Relaxed surfaces of CsTh3As6Y4Te2 (R-3m)

Miller indices refer to the conventional cell with roughly a = 4.2 Å, c = 88.9 Å. A slab's termination, or an adsorbate's site, needn't be the most stable one. Unless it was free, the lattice is the bulk crystal's, which may come from another functional.

A (0001) slab with Cs2Te4Y2 beyond the crystal's formula (12 As, 4 Cs, 8 Te, 6 Th and 10 Y atoms), relaxed in r2SCAN:
40
Lattice="4.2469 0 0 0 7.3559 0 0 0 55.1419" pbc="T T F"
Y 0 0.113 8.692
Te 2.123 5.613 9.218
Te 0 2.353 10.257
Cs 0 5.027 12.673
Cs 2.123 1.137 12.946
Te 2.123 3.7 15.6
Te 0 7.33 15.693
Y 0 2.462 17.435
Y 2.123 6.116 17.478
As 2.123 1.232 19.099
As 0 4.894 19.113
Th 0 0.001 20.862
Th 2.123 3.672 20.866
As 0 2.449 22.582
As 2.123 6.129 22.578
Y 2.123 1.224 24.2
Y 0 4.904 24.199
As 0 0 25.848
As 2.123 3.678 25.847
Th 0 2.452 27.571
Th 2.123 6.13 27.571
As 2.123 1.226 29.295
As 0 4.904 29.294
Y 0 0 30.943
Y 2.123 3.68 30.942
As 0 2.455 32.56
As 2.123 6.13 32.564
Th 2.123 1.232 34.276
Th 0 4.903 34.28
As 0 0.01 36.029
As 2.123 3.672 36.043
Y 0 2.442 37.707
Y 2.123 6.144 37.664
Te 0 4.93 39.449
Te 2.123 1.204 39.541
Cs 2.123 3.767 42.195
Cs 0 7.233 42.469
Te 0 2.551 44.885
Te 2.123 6.647 45.924
Y 0 4.791 46.45

A (0001) slab (12 As, 2 Cs, 4 Te, 6 Th and 8 Y atoms), relaxed in r2SCAN:
32
Lattice="4.2469 0 0 0 7.3559 0 0 0 45.8694" pbc="T T F"
Cs 0 7.332 8.519
Te 0 2.498 10.985
Te 2.123 6.079 11.032
Y 2.123 1.242 12.779
Y 0 4.884 12.841
As 0 0.004 14.465
As 2.123 3.669 14.479
Th 0 2.446 16.23
Th 2.123 6.132 16.225
As 2.123 1.223 17.946
As 0 4.904 17.941
Y 2.123 3.678 19.563
Y 0 7.354 19.563
As 0 2.452 21.211
As 2.123 6.129 21.212
Th 2.123 1.226 22.935
Th 0 4.904 22.935
As 0 0 24.658
As 2.123 3.679 24.658
Y 0 2.454 26.307
Y 2.123 6.13 26.307
As 2.123 1.229 27.924
As 0 4.904 27.928
Th 0 0.006 29.639
Th 2.123 3.676 29.644
As 0 2.448 31.405
As 2.123 6.139 31.391
Y 0 4.923 33.028
Y 2.123 1.21 33.091
Te 2.123 3.729 34.838
Te 0 7.31 34.884
Cs 0 2.476 37.351

A (0001) slab with As6Te2Th3Y4 beyond the crystal's formula (12 As, 1 Cs, 4 Te, 6 Th and 8 Y atoms), relaxed in r2SCAN:
31
Lattice="4.2469 0 0 -2.1235 3.6779 0 0 0 69.7038" pbc="T T F"
Te 0 0 8.158
Y 0 2.452 9.809
As 2.123 1.226 11.664
Th 0 0 13.351
As 0 2.452 15.083
Y 2.123 1.226 16.731
As 0 0 18.364
Th 0 2.452 20.083
As 2.123 1.226 21.814
Y 0 0 23.467
As 0 2.452 25.085
Th 2.123 1.226 26.805
As 0 0 28.562
Y 0 2.452 30.212
Te 2.123 1.226 32.021
Cs 0 0 34.852
Te 0 2.452 37.683
Y 2.123 1.226 39.492
As 0 0 41.142
Th 0 2.452 42.899
As 2.123 1.226 44.618
Y 0 0 46.236
As 0 2.452 47.889
Th 2.123 1.226 49.621
As 0 0 51.34
Y 0 2.452 52.973
As 2.123 1.226 54.621
Th 0 0 56.353
As 0 2.452 58.04
Y 2.123 1.226 59.894
Te 0 0 61.546
